Relaxed surfaces of Ba5V5O14 (P-3m1)

Miller indices refer to the conventional cell with roughly a = 5.9 Å, c = 12.3 Å. A slab's termination, or an adsorbate's site, needn't be the most stable one. Unless it was free, the lattice is the bulk crystal's, which may come from another functional.

A (01-11) slab with O added as an adsorbate (Ba20O57V20, net moment 26 μB), relaxed in r2SCAN+U with the first 27 atoms held:
97
Lattice="11.5464 0 0 -2.8866 13.0772 0 0 0 25.0746" pbc="T T F"
Ba 8.65 12.978 7.23
Ba 0.082 9.914 7.324
Ba 5.688 9.902 7.314
O 2.884 10.187 7.409
O 8.661 10.303 7.394
O 10.268 4.675 7.821
Ba 8.63 6.682 7.799
Ba 2.931 6.754 7.848
O 4.51 4.699 7.856
O 7.077 4.671 7.857
O 1.315 4.757 7.89
O -0.007 7.435 7.958
O 5.772 7.427 7.96
O 6.094 12.344 7.992
O -0.341 12.375 8.001
V 5.803 3.164 8.1
V -0.012 3.252 8.162
O 10.168 1.746 8.334
O 1.375 1.823 8.288
O 4.324 1.849 8.381
O 7.195 1.812 8.382
V 8.631 0.845 8.741
V 2.903 0.882 8.728
V 5.768 5.599 8.907
V 0.027 5.656 8.868
V 2.887 10.324 9.133
V 8.659 10.297 9.144
O 1.489 9.407 9.633
O 7.253 9.372 9.624
O -1.423 9.464 9.641
O 4.369 9.545 9.666
O 8.591 11.885 9.743
O 2.693 11.861 9.758
O 0.006 3.839 9.942
V 5.768 7.925 9.941
V -0.016 7.967 9.941
O 5.77 3.837 9.957
Ba 2.916 3.941 9.952
O -1.348 6.433 10.048
Ba 8.626 3.974 10.142
O 7.088 6.421 10.104
O 1.306 6.489 10.099
O 4.421 6.468 10.086
O 8.628 0.745 10.562
O 2.835 0.907 10.577
Ba 5.755 1.269 10.788
Ba 0.011 1.313 10.885
Ba 5.992 11.097 11.35
Ba 0.157 11.151 11.356
Ba 8.659 7.882 11.688
Ba 2.867 7.911 11.82
O 0 8.436 11.997
O 5.726 8.412 12.035
O 2.829 5.189 12.291
Ba -0.094 5.236 12.355
Ba 5.806 5.21 12.356
O 7.254 2.498 12.54
O 9.901 2.715 12.47
O 4.155 2.826 12.54
V 8.652 1.173 12.605
O 1.529 2.744 12.566
O 8.622 5.26 12.555
V 2.873 1.275 12.737
O 8.472 10.417 12.77
O 2.451 10.459 12.798
O 4.491 12.641 12.904
O 7.24 12.948 12.926
O 1.467 13.041 12.869
O -1.319 12.762 12.952
V 2.858 3.889 13.375
V 2.874 11.992 13.429
V 8.684 11.998 13.459
V 8.575 3.438 13.761
V 0.034 8.3 13.837
V 5.692 8.246 13.881
O 1.434 7.245 14.094
O 4.258 7.239 14.111
O -1.533 7.361 14.135
O 7.254 7.293 14.197
V 8.653 5.885 14.311
O 1.605 4.54 14.545
O 2.843 1.611 14.602
O 8.712 1.739 14.614
O 7.273 4.378 14.572
O 4.054 4.548 14.558
O -0.397 9.832 14.59
O 6.028 9.787 14.648
Ba 5.583 2.31 14.71
O 9.9 4.492 14.726
Ba 0.055 2.456 14.776
V 2.826 6.093 14.977
O 8.666 12.041 15.237
O 2.902 12.402 15.171
Ba 8.63 9.291 15.276
Ba 0.12 12.261 15.289
Ba 5.662 12.327 15.276
O 2.815 6.375 16.539

A (01-11) slab with O added as an adsorbate (Ba20O57V20, net moment 26 μB), relaxed in r2SCAN+U with the first 27 atoms held:
97
Lattice="11.5464 0 0 -2.8866 13.0772 0 0 0 25.0746" pbc="T T F"
Ba 8.65 12.978 7.23
Ba 0.082 9.914 7.324
Ba 5.688 9.902 7.314
O 2.884 10.187 7.409
O 8.661 10.303 7.394
O 10.268 4.675 7.821
Ba 8.63 6.682 7.799
Ba 2.931 6.754 7.848
O 4.51 4.699 7.856
O 7.077 4.671 7.857
O 1.315 4.757 7.89
O -0.007 7.435 7.958
O 5.772 7.427 7.96
O 6.094 12.344 7.992
O -0.341 12.375 8.001
V 5.803 3.164 8.1
V -0.012 3.252 8.162
O 10.168 1.746 8.334
O 1.375 1.823 8.288
O 4.324 1.849 8.381
O 7.195 1.812 8.382
V 8.631 0.845 8.741
V 2.903 0.882 8.728
V 5.768 5.599 8.907
V 0.027 5.656 8.868
V 2.887 10.324 9.133
V 8.659 10.297 9.144
O 7.165 9.387 9.607
O -1.308 9.534 9.617
O 1.513 9.375 9.651
O 4.355 9.522 9.674
O 2.671 11.849 9.809
O 0.002 3.829 9.943
Ba 2.913 3.952 9.945
V 5.761 7.919 9.93
V 0.014 7.962 9.931
O 8.567 11.858 9.939
O 5.781 3.82 9.96
Ba 8.624 3.983 10.113
O -1.343 6.445 10.06
O 7.089 6.435 10.109
O 1.314 6.45 10.109
O 4.421 6.458 10.089
O 8.617 0.736 10.595
O 2.863 0.845 10.587
Ba 5.726 1.282 10.777
Ba 0.027 1.308 10.884
Ba 0.105 11.227 11.163
Ba 6.017 11.1 11.26
Ba 8.624 7.887 11.624
Ba 2.91 7.879 11.8
O 0.006 8.437 12.038
O 5.736 8.406 12.053
Ba -0.097 5.146 12.307
O 2.837 5.236 12.256
Ba 5.768 5.203 12.349
O 4.116 2.744 12.525
O 9.878 2.727 12.456
O 8.636 5.278 12.537
V 8.646 1.152 12.575
O 7.241 2.445 12.578
O 1.472 2.738 12.637
V 2.862 1.295 12.765
O 8.483 10.328 12.897
O 2.595 10.424 12.892
O 4.414 12.597 12.895
O -1.332 12.782 12.917
O 1.538 12.944 12.918
O 7.224 12.904 12.946
V 2.81 3.961 13.369
V 8.708 11.958 13.412
V 2.877 11.971 13.452
V 8.582 3.381 13.757
V -0.001 8.241 13.773
V 5.704 8.237 13.898
O -1.458 7.32 14.093
O 4.267 7.254 14.131
O 1.409 7.349 14.155
O 7.278 7.285 14.204
V 8.628 5.844 14.286
O 7.268 4.373 14.531
O 8.728 1.698 14.591
O 1.572 4.64 14.608
O 4.065 4.578 14.618
O -0.281 9.719 14.599
O 2.863 1.509 14.661
Ba 5.501 2.428 14.742
O 6.067 9.753 14.717
Ba 0.11 2.529 14.829
O 9.861 4.47 14.75
V 2.856 6.076 15.045
O 8.735 11.918 15.222
O 2.911 12.147 15.158
Ba 5.77 12.27 15.237
Ba 8.619 9.254 15.313
Ba 0.037 12.217 15.309
O 2.86 6.374 16.611

A (01-11) slab with O added as an adsorbate (Ba20O57V20, net moment 26 μB), relaxed in r2SCAN+U with the first 27 atoms held:
97
Lattice="11.5464 0 0 -2.8866 13.0772 0 0 0 25.0746" pbc="T T F"
Ba 8.65 12.978 7.23
Ba 0.082 9.914 7.324
Ba 5.688 9.902 7.314
O 2.884 10.187 7.409
O 8.661 10.303 7.394
O 10.268 4.675 7.821
Ba 8.63 6.682 7.799
Ba 2.931 6.754 7.848
O 4.51 4.699 7.856
O 7.077 4.671 7.857
O 1.315 4.757 7.89
O -0.007 7.435 7.958
O 5.772 7.427 7.96
O 6.094 12.344 7.992
O -0.341 12.375 8.001
V 5.803 3.164 8.1
V -0.012 3.252 8.162
O 10.168 1.746 8.334
O 1.375 1.823 8.288
O 4.324 1.849 8.381
O 7.195 1.812 8.382
V 8.631 0.845 8.741
V 2.903 0.882 8.728
V 5.768 5.599 8.907
V 0.027 5.656 8.868
V 2.887 10.324 9.133
V 8.659 10.297 9.144
O 1.475 9.421 9.635
O 7.253 9.376 9.626
O -1.428 9.473 9.648
O 4.366 9.533 9.66
O 2.716 11.87 9.739
O 8.584 11.88 9.743
O 0.003 3.84 9.941
V 5.772 7.929 9.938
V -0.006 7.973 9.934
O 5.777 3.845 9.954
Ba 2.918 3.943 9.991
O -1.34 6.441 10.05
O 7.095 6.42 10.092
O 1.31 6.495 10.093
O 4.43 6.474 10.08
Ba 8.614 3.973 10.153
O 8.632 0.741 10.564
O 2.853 0.876 10.571
Ba 5.734 1.287 10.824
Ba 0.017 1.315 10.9
Ba 0.174 11.216 11.308
Ba 5.949 11.088 11.358
Ba 8.617 7.86 11.671
Ba 2.907 7.902 11.818
O -0.015 8.424 12.034
O 5.75 8.405 12.044
Ba -0.084 5.148 12.337
O 2.809 5.258 12.276
Ba 5.769 5.181 12.385
O 7.279 2.497 12.541
O 1.527 2.737 12.534
O 9.911 2.726 12.474
O 4.178 2.819 12.534
V 8.663 1.161 12.601
O 8.657 5.303 12.555
V 2.859 1.301 12.723
O 2.538 10.47 12.659
O 8.515 10.379 12.804
O 4.502 12.645 12.918
O -1.355 12.773 12.938
O 7.234 12.92 12.927
O 1.42 12.977 12.899
V 2.846 3.964 13.381
V 2.877 11.977 13.41
V 8.683 11.985 13.454
V 8.594 3.383 13.781
V -0.008 8.257 13.774
V 5.705 8.249 13.898
O -1.459 7.346 14.119
O 4.264 7.282 14.141
O 7.283 7.304 14.219
O 1.399 7.367 14.162
V 8.638 5.85 14.317
O 7.281 4.378 14.544
O 2.841 1.596 14.626
O 8.738 1.719 14.616
O 1.577 4.631 14.614
O 4.081 4.608 14.625
O -0.277 9.755 14.559
Ba 5.511 2.378 14.729
O 6.066 9.793 14.665
Ba 0.149 2.511 14.815
O 9.875 4.485 14.764
V 2.849 6.079 15.047
O 8.72 11.974 15.235
O 2.901 12.323 15.16
Ba 8.616 9.299 15.292
Ba 0.12 12.289 15.278
Ba 5.628 12.313 15.285
O 2.848 6.383 16.612

A (01-11) slab with O2H added as an adsorbate (Ba20HO58V20, net moment 27 μB), relaxed in r2SCAN+U with the first 27 atoms held:
99
Lattice="11.5464 0 0 -2.8866 13.0772 0 0 0 25.0746" pbc="T T F"
Ba 8.65 12.978 7.23
Ba 0.082 9.914 7.324
Ba 5.688 9.902 7.314
O 2.884 10.187 7.409
O 8.661 10.303 7.394
O 10.268 4.675 7.821
Ba 8.63 6.682 7.799
Ba 2.931 6.754 7.848
O 4.51 4.699 7.856
O 7.077 4.671 7.857
O 1.315 4.757 7.89
O -0.007 7.435 7.958
O 5.772 7.427 7.96
O 6.094 12.344 7.992
O -0.341 12.375 8.001
V 5.803 3.164 8.1
V -0.012 3.252 8.162
O 10.168 1.746 8.334
O 1.375 1.823 8.288
O 4.324 1.849 8.381
O 7.195 1.812 8.382
V 8.631 0.845 8.741
V 2.903 0.882 8.728
V 5.768 5.599 8.907
V 0.027 5.656 8.868
V 2.887 10.324 9.133
V 8.659 10.297 9.144
O -1.398 9.406 9.636
O 7.195 9.398 9.608
O 1.451 9.467 9.636
O 4.326 9.48 9.658
O 2.824 11.859 9.782
O 8.671 11.886 9.8
O 5.778 3.842 9.949
O 0.016 3.869 9.942
V 5.765 7.918 9.937
V -0.01 7.973 9.939
O -1.312 6.44 10.048
Ba 2.934 4.022 10.15
O 4.417 6.444 10.102
O 7.098 6.426 10.097
O 1.324 6.548 10.084
Ba 8.622 3.999 10.152
O 8.631 0.747 10.581
O 2.876 0.813 10.56
Ba 5.739 1.295 10.765
Ba 0.008 1.333 10.871
Ba 0.024 11.141 11.289
Ba 5.938 11.111 11.278
Ba 8.64 7.874 11.667
Ba 2.888 7.875 11.812
O 5.751 8.445 12.014
O -0.009 8.465 11.952
O 4.212 2.747 12.439
Ba 0.035 5.217 12.412
Ba 5.703 5.185 12.397
O 7.281 2.549 12.497
O 9.916 2.721 12.474
O 1.478 2.752 12.546
V 8.632 1.194 12.59
V 2.861 1.295 12.628
O 2.854 5.292 12.633
O 8.646 5.268 12.554
O 2.619 10.441 12.846
O 8.465 10.4 12.778
O 4.35 12.679 12.882
O -1.378 12.832 12.932
O 1.471 12.928 12.898
O 7.162 12.907 12.926
V 2.837 11.99 13.435
V 8.661 11.996 13.406
V 2.89 3.602 13.618
V 8.594 3.494 13.699
V 5.723 8.254 13.845
V 0.014 8.353 13.8
O 4.316 7.223 14.039
O 1.393 7.327 14.092
O -1.533 7.405 14.148
O 7.275 7.315 14.184
V 8.67 5.91 14.3
O -0.393 9.925 14.509
O 8.659 1.724 14.565
O 2.862 1.772 14.596
O 7.304 4.407 14.576
Ba 5.655 2.379 14.71
O 4.11 4.464 14.729
O 9.914 4.504 14.711
O 1.571 4.619 14.737
V 2.813 5.941 14.654
O 6.033 9.781 14.674
Ba -0.008 2.468 14.765
O 2.859 12.18 15.142
O 8.644 12.045 15.212
Ba 5.737 12.301 15.229
Ba 8.633 9.309 15.279
Ba -0.022 12.376 15.251
O 2.887 6.651 16.357
O 4.143 6.445 17.065
H 4.149 7.257 17.586

A (01-11) slab with O2H added as an adsorbate (Ba20HO58V20, net moment 27 μB), relaxed in r2SCAN+U with the first 27 atoms held:
99
Lattice="11.5464 0 0 -2.8866 13.0772 0 0 0 25.0746" pbc="T T F"
Ba 8.65 12.978 7.23
Ba 0.082 9.914 7.324
Ba 5.688 9.902 7.314
O 2.884 10.187 7.409
O 8.661 10.303 7.394
O 10.268 4.675 7.821
Ba 8.63 6.682 7.799
Ba 2.931 6.754 7.848
O 4.51 4.699 7.856
O 7.077 4.671 7.857
O 1.315 4.757 7.89
O -0.007 7.435 7.958
O 5.772 7.427 7.96
O 6.094 12.344 7.992
O -0.341 12.375 8.001
V 5.803 3.164 8.1
V -0.012 3.252 8.162
O 10.168 1.746 8.334
O 1.375 1.823 8.288
O 4.324 1.849 8.381
O 7.195 1.812 8.382
V 8.631 0.845 8.741
V 2.903 0.882 8.728
V 5.768 5.599 8.907
V 0.027 5.656 8.868
V 2.887 10.324 9.133
V 8.659 10.297 9.144
O -1.372 9.408 9.611
O 7.175 9.404 9.603
O 1.458 9.459 9.636
O 4.324 9.481 9.661
O 2.817 11.86 9.778
O 8.686 11.882 9.838
O 0.016 3.872 9.938
V 5.766 7.916 9.935
V 0.002 7.97 9.935
O 5.776 3.838 9.951
O -1.302 6.445 10.047
Ba 8.62 3.998 10.15
O 4.415 6.435 10.115
O 7.101 6.428 10.095
O 1.333 6.558 10.084
Ba 2.931 4.02 10.156
O 8.628 0.749 10.582
O 2.879 0.818 10.56
Ba 5.738 1.295 10.761
Ba 0.003 1.325 10.864
Ba -0.008 11.154 11.249
Ba 5.956 11.118 11.265
Ba 8.635 7.882 11.656
Ba 2.913 7.894 11.821
O -0.053 8.498 11.897
O 5.746 8.447 12.028
O 4.175 2.778 12.439
Ba 0.032 5.187 12.435
Ba 5.701 5.174 12.406
O 7.269 2.544 12.504
O 1.496 2.734 12.498
O 9.906 2.72 12.467
O 8.629 5.263 12.549
V 8.632 1.191 12.59
V 2.868 1.284 12.615
O 2.837 5.363 12.744
O 8.473 10.397 12.787
O 2.647 10.431 12.854
O 4.361 12.676 12.877
O -1.371 12.826 12.926
O 1.486 12.922 12.876
O 7.17 12.913 12.932
V 2.85 11.986 13.425
V 8.667 11.995 13.406
V 8.593 3.491 13.701
V 2.85 3.554 13.678
V 0.005 8.337 13.741
O 1.34 7.253 13.936
V 5.765 8.289 13.863
O -1.537 7.397 14.116
O 4.368 7.278 14.168
O 7.297 7.324 14.207
V 8.674 5.909 14.289
O -0.365 9.908 14.478
O 2.894 1.722 14.589
O 8.654 1.723 14.567
O 7.306 4.407 14.587
V 2.884 5.918 14.627
Ba 5.672 2.36 14.699
O 4.167 4.489 14.686
O 9.918 4.5 14.699
O 6.089 9.811 14.687
Ba -0.004 2.439 14.765
O 1.596 4.458 14.778
O 2.87 12.189 15.133
O 8.668 12.042 15.213
Ba -0.001 12.344 15.244
Ba 5.746 12.311 15.237
Ba 8.682 9.315 15.289
O 2.415 6.944 16.125
H 4.298 6.936 16.342
O 3.607 6.335 16.677

A (01-11) slab with O2H added as an adsorbate (Ba20HO58V20, net moment 27 μB), relaxed in r2SCAN+U with the first 27 atoms held:
99
Lattice="11.5464 0 0 -2.8866 13.0772 0 0 0 25.0746" pbc="T T F"
Ba 8.65 12.978 7.23
Ba 0.082 9.914 7.324
Ba 5.688 9.902 7.314
O 2.884 10.187 7.409
O 8.661 10.303 7.394
O 10.268 4.675 7.821
Ba 8.63 6.682 7.799
Ba 2.931 6.754 7.848
O 4.51 4.699 7.856
O 7.077 4.671 7.857
O 1.315 4.757 7.89
O -0.007 7.435 7.958
O 5.772 7.427 7.96
O 6.094 12.344 7.992
O -0.341 12.375 8.001
V 5.803 3.164 8.1
V -0.012 3.252 8.162
O 10.168 1.746 8.334
O 1.375 1.823 8.288
O 4.324 1.849 8.381
O 7.195 1.812 8.382
V 8.631 0.845 8.741
V 2.903 0.882 8.728
V 5.768 5.599 8.907
V 0.027 5.656 8.868
V 2.887 10.324 9.133
V 8.659 10.297 9.144
O -1.397 9.408 9.637
O 7.197 9.396 9.611
O 1.454 9.462 9.636
O 4.329 9.485 9.66
O 2.812 11.858 9.784
O 8.665 11.885 9.801
O 5.778 3.843 9.949
O 0.014 3.869 9.941
V 5.763 7.918 9.938
V -0.01 7.973 9.938
O -1.313 6.441 10.048
O 4.414 6.445 10.101
O 7.096 6.426 10.098
O 1.323 6.549 10.086
Ba 2.931 4.02 10.151
Ba 8.617 3.997 10.154
O 8.629 0.746 10.581
O 2.878 0.811 10.56
Ba 5.737 1.295 10.764
Ba 0.01 1.334 10.87
Ba 0.034 11.141 11.285
Ba 5.941 11.109 11.278
Ba 8.634 7.874 11.668
Ba 2.893 7.868 11.824
O 5.74 8.437 12.024
O -0.011 8.467 11.95
O 4.209 2.748 12.441
Ba 0.027 5.209 12.405
Ba 5.697 5.188 12.403
O 7.277 2.545 12.499
O 9.911 2.725 12.471
O 1.48 2.751 12.536
V 8.63 1.193 12.59
V 2.858 1.291 12.626
O 2.863 5.296 12.633
O 8.638 5.269 12.556
O 2.615 10.439 12.844
O 8.451 10.396 12.785
O 4.352 12.673 12.882
O -1.379 12.828 12.925
O 1.472 12.927 12.899
O 7.166 12.912 12.925
V 2.838 11.987 13.434
V 8.66 11.994 13.403
V 2.891 3.6 13.617
V 8.59 3.493 13.7
V 0.005 8.352 13.793
V 5.724 8.259 13.859
O 4.318 7.241 14.101
O 1.379 7.313 14.087
O -1.539 7.408 14.146
O 7.275 7.317 14.195
V 8.666 5.909 14.305
O -0.395 9.925 14.502
O 8.66 1.723 14.564
O 2.857 1.764 14.592
O 7.298 4.404 14.577
Ba 5.65 2.378 14.714
O 4.085 4.455 14.74
O 9.908 4.504 14.712
O 1.546 4.608 14.719
V 2.769 5.937 14.661
O 6.037 9.778 14.7
Ba -0.018 2.455 14.758
O 2.861 12.177 15.141
O 8.647 12.045 15.211
Ba 5.74 12.305 15.233
Ba 8.639 9.312 15.29
Ba -0.023 12.373 15.252
O 2.791 6.672 16.358
H 4.411 7.301 17.037
O 4.002 6.429 17.121

A (01-11) slab with O2H added as an adsorbate (Ba20HO58V20, net moment 27 μB), relaxed in r2SCAN+U with the first 27 atoms held:
99
Lattice="11.5464 0 0 -2.8866 13.0772 0 0 0 25.0746" pbc="T T F"
Ba 8.65 12.978 7.23
Ba 0.082 9.914 7.324
Ba 5.688 9.902 7.314
O 2.884 10.187 7.409
O 8.661 10.303 7.394
O 10.268 4.675 7.821
Ba 8.63 6.682 7.799
Ba 2.931 6.754 7.848
O 4.51 4.699 7.856
O 7.077 4.671 7.857
O 1.315 4.757 7.89
O -0.007 7.435 7.958
O 5.772 7.427 7.96
O 6.094 12.344 7.992
O -0.341 12.375 8.001
V 5.803 3.164 8.1
V -0.012 3.252 8.162
O 10.168 1.746 8.334
O 1.375 1.823 8.288
O 4.324 1.849 8.381
O 7.195 1.812 8.382
V 8.631 0.845 8.741
V 2.903 0.882 8.728
V 5.768 5.599 8.907
V 0.027 5.656 8.868
V 2.887 10.324 9.133
V 8.659 10.297 9.144
O -1.387 9.394 9.624
O 7.177 9.407 9.603
O 1.446 9.478 9.639
O 4.317 9.467 9.656
O 2.851 11.862 9.773
O 8.712 11.89 9.807
O 5.781 3.831 9.945
O 0.013 3.866 9.938
V 5.769 7.915 9.93
V -0.003 7.969 9.937
O -1.304 6.439 10.045
Ba 8.616 4 10.146
O 4.422 6.444 10.107
O 7.103 6.433 10.095
O 1.33 6.557 10.076
Ba 2.932 4.019 10.156
O 8.631 0.742 10.58
O 2.851 0.839 10.583
Ba 5.755 1.297 10.756
Ba -0.026 1.316 10.854
Ba -0.048 11.127 11.291
Ba 5.924 11.09 11.299
Ba 8.631 7.88 11.662
Ba 2.902 7.874 11.815
O -0.024 8.457 11.925
O 5.756 8.448 11.996
O 4.185 2.784 12.446
Ba 0.022 5.202 12.424
Ba 5.705 5.189 12.4
O 7.284 2.556 12.474
O 1.544 2.684 12.479
O 9.921 2.71 12.475
O 8.647 5.262 12.543
V 8.629 1.191 12.59
V 2.853 1.28 12.583
O 2.885 5.289 12.626
O 8.488 10.407 12.748
O 2.671 10.428 12.847
O 4.33 12.703 12.876
O -1.388 12.817 12.932
O 1.459 12.901 12.853
O 7.145 12.895 12.934
V 2.834 11.986 13.417
V 8.648 11.993 13.41
V 8.596 3.5 13.693
V 2.908 3.651 13.668
V 5.727 8.278 13.844
V 0.004 8.352 13.78
O 1.374 7.335 14.086
O 4.333 7.267 14.065
O -1.539 7.398 14.136
O 7.282 7.322 14.172
V 8.659 5.91 14.286
O 2.919 1.706 14.493
O -0.403 9.943 14.457
O 8.631 1.72 14.558
O 7.291 4.405 14.563
O 1.511 4.461 14.633
V 2.8 5.985 14.639
O 6.068 9.837 14.614
Ba 5.711 2.319 14.675
O 9.903 4.498 14.702
Ba -0.003 2.449 14.752
O 4.121 4.379 14.817
O 2.833 12.189 15.12
O 8.641 12.053 15.212
Ba 8.635 9.305 15.277
Ba -0.029 12.34 15.252
Ba 5.736 12.305 15.25
O 2.87 6.362 16.432
H 3.72 4.692 16.574
O 3.291 5.248 17.264

A (01-11) slab with O2H added as an adsorbate (Ba20HO58V20, net moment 27 μB), relaxed in r2SCAN+U with the first 27 atoms held:
99
Lattice="11.5464 0 0 -2.8866 13.0772 0 0 0 25.0746" pbc="T T F"
Ba 8.65 12.978 7.23
Ba 0.082 9.914 7.324
Ba 5.688 9.902 7.314
O 2.884 10.187 7.409
O 8.661 10.303 7.394
O 10.268 4.675 7.821
Ba 8.63 6.682 7.799
Ba 2.931 6.754 7.848
O 4.51 4.699 7.856
O 7.077 4.671 7.857
O 1.315 4.757 7.89
O -0.007 7.435 7.958
O 5.772 7.427 7.96
O 6.094 12.344 7.992
O -0.341 12.375 8.001
V 5.803 3.164 8.1
V -0.012 3.252 8.162
O 10.168 1.746 8.334
O 1.375 1.823 8.288
O 4.324 1.849 8.381
O 7.195 1.812 8.382
V 8.631 0.845 8.741
V 2.903 0.882 8.728
V 5.768 5.599 8.907
V 0.027 5.656 8.868
V 2.887 10.324 9.133
V 8.659 10.297 9.144
O 1.48 9.414 9.634
O 7.255 9.374 9.62
O -1.425 9.476 9.642
O 4.369 9.54 9.659
O 2.708 11.866 9.748
O 8.575 11.878 9.748
O 0.001 3.844 9.943
V 5.775 7.933 9.939
V -0.003 7.97 9.937
O 5.771 3.851 9.952
O -1.338 6.443 10.045
O 7.091 6.416 10.09
O 1.32 6.482 10.117
O 4.422 6.475 10.095
Ba 2.913 4.033 10.168
Ba 8.614 4 10.161
O 8.63 0.739 10.564
O 2.859 0.834 10.565
Ba 5.754 1.285 10.779
Ba -0.01 1.313 10.866
Ba 5.964 11.107 11.339
Ba 0.166 11.203 11.291
Ba 8.625 7.85 11.665
Ba 2.906 7.886 11.811
O -0.046 8.453 12.017
O 5.784 8.452 12.014
Ba 0.023 5.127 12.38
Ba 5.674 5.161 12.436
O 7.279 2.525 12.504
O 1.495 2.664 12.49
O 9.908 2.713 12.481
O 4.138 2.802 12.463
V 8.644 1.172 12.604
V 2.854 1.277 12.608
O 8.676 5.288 12.565
O 2.863 5.316 12.654
O 2.498 10.469 12.681
O 8.53 10.402 12.784
O 4.468 12.673 12.905
O -1.327 12.777 12.934
O 7.225 12.934 12.94
O 1.446 13.026 12.881
V 2.859 11.974 13.406
V 8.688 11.999 13.447
V 8.588 3.444 13.737
V 2.852 3.63 13.703
V -0.032 8.31 13.762
V 5.756 8.28 13.86
O 4.348 7.284 14.081
O -1.474 7.386 14.133
O 1.36 7.417 14.143
O 7.319 7.332 14.211
V 8.658 5.87 14.318
O 7.285 4.399 14.545
O -0.296 9.824 14.54
O 8.676 1.736 14.604
O 2.861 1.757 14.558
O 1.527 4.444 14.647
V 2.854 6.003 14.633
O 6.094 9.834 14.635
Ba 5.657 2.28 14.688
O 9.887 4.485 14.749
Ba -0.003 2.398 14.783
O 4.151 4.426 14.796
O 8.731 12.048 15.228
O 2.878 12.324 15.157
Ba 0.101 12.367 15.239
Ba 8.629 9.334 15.302
Ba 5.619 12.312 15.279
O 2.834 6.346 16.436
H 3.75 4.711 16.544
O 3.313 5.245 17.249

A (01-11) slab with OH added as an adsorbate (Ba20HO57V20, net moment 27 μB), relaxed in r2SCAN+U with the first 27 atoms held:
98
Lattice="11.5464 0 0 -2.8866 13.0772 0 0 0 25.0746" pbc="T T F"
Ba 8.65 12.978 7.23
Ba 0.082 9.914 7.324
Ba 5.688 9.902 7.314
O 2.884 10.187 7.409
O 8.661 10.303 7.394
O 10.268 4.675 7.821
Ba 8.63 6.682 7.799
Ba 2.931 6.754 7.848
O 4.51 4.699 7.856
O 7.077 4.671 7.857
O 1.315 4.757 7.89
O -0.007 7.435 7.958
O 5.772 7.427 7.96
O 6.094 12.344 7.992
O -0.341 12.375 8.001
V 5.803 3.164 8.1
V -0.012 3.252 8.162
O 10.168 1.746 8.334
O 1.375 1.823 8.288
O 4.324 1.849 8.381
O 7.195 1.812 8.382
V 8.631 0.845 8.741
V 2.903 0.882 8.728
V 5.768 5.599 8.907
V 0.027 5.656 8.868
V 2.887 10.324 9.133
V 8.659 10.297 9.144
O -1.41 9.358 9.624
O 4.258 9.363 9.624
O 7.129 9.466 9.598
O 1.393 9.574 9.646
O 3.106 11.852 9.787
O 8.773 11.873 9.846
O 5.779 3.831 9.946
O 0.016 3.872 9.94
V 5.767 7.916 9.925
V 0.008 7.977 9.943
O -1.275 6.433 10.066
O 4.441 6.426 10.115
O 7.117 6.438 10.09
O 1.353 6.587 10.052
Ba 2.935 4.021 10.175
Ba 8.623 4.004 10.167
O 2.901 0.764 10.557
O 8.674 0.792 10.601
Ba 0.031 1.321 10.837
Ba 5.741 1.319 10.782
Ba 5.719 11.142 11.183
Ba -0.183 11.135 11.255
Ba 8.649 7.83 11.685
Ba 2.901 7.88 11.775
O 0.065 8.491 11.927
O 5.715 8.502 11.965
Ba 5.763 5.178 12.421
O 9.99 2.609 12.484
O 1.542 2.7 12.479
O 4.218 2.694 12.496
O 7.356 2.734 12.467
Ba 0.019 5.206 12.452
V 2.876 1.218 12.636
V 8.664 1.225 12.596
O 8.703 5.242 12.618
O 2.886 5.259 12.58
O 2.947 10.43 12.772
O 8.729 10.403 12.828
O 7.172 12.747 12.941
O 1.396 12.765 12.88
O 4.305 12.836 12.873
O -1.509 12.866 12.971
V 2.869 11.974 13.395
V 8.635 11.958 13.465
V 2.873 3.531 13.669
V 8.671 3.583 13.669
V 0.045 8.326 13.78
V 5.753 8.338 13.776
O -1.489 7.347 13.966
O 7.289 7.417 13.995
O 1.434 7.296 14.094
O 4.32 7.321 14.103
V 2.933 5.97 14.416
O 8.614 1.66 14.504
V 8.655 5.932 14.518
O 2.896 1.707 14.624
O -0.316 9.854 14.585
Ba 0.047 2.397 14.72
Ba 5.747 2.456 14.737
O 9.968 4.369 14.709
O 1.611 4.467 14.687
O 4.182 4.49 14.703
O 7.355 4.488 14.683
O 6.083 9.819 14.691
O 2.87 12.122 15.117
O 8.626 11.944 15.198
Ba 5.67 12.253 15.248
Ba 0.082 12.319 15.261
Ba 8.675 9.103 15.409
O 8.741 6.655 16.349
H 9.227 6.039 16.904
